Relaxed structures from a DFT study of the gas-phase ligand exchange Ti(CH3)Cl3 + AlH3 → TiHCl3 + AlH2(CH3)

They can include metastable forms and fragments. Learned potentials proposed many of the starting structures.

The products' complex (1 Al, 1 C, 3 Cl, 6 H and 1 Ti atoms, singlet), relaxed in ωB97X-D3(BJ):
12
pbc="F F F"
Ti -0.436 -0.719 1.772
C 0.982 1.051 -1.589
H 1.598 0.706 -2.436
H 0.528 2.011 -1.884
H 1.661 1.247 -0.743
Cl -1.696 -2.151 2.807
Cl 1.238 0.137 2.85
Cl 0.567 -1.984 -0.007
Al -0.371 -0.261 -1.128
H -1.059 0.205 0.393
H -1.568 -0.799 -2.001
H -1.446 0.554 1.966

An intermediate (1 Al, 1 C, 3 Cl, 6 H and 1 Ti atoms, singlet), relaxed in ωB97X-D3(BJ):
12
pbc="F F F"
Ti 0.549 -1.177 -0.393
C 0.523 0.722 0.751
H -0.011 1.667 0.999
H 1.494 1.074 0.37
H 0.679 0.252 1.734
Cl 1.041 -1.138 -2.503
Cl 2.512 -1.591 0.543
Cl -0.639 -2.86 0.278
Al -1.354 0.867 -0.272
H -2.489 0.723 0.818
H -1.074 -0.586 -1.009
H -1.231 2.045 -1.316
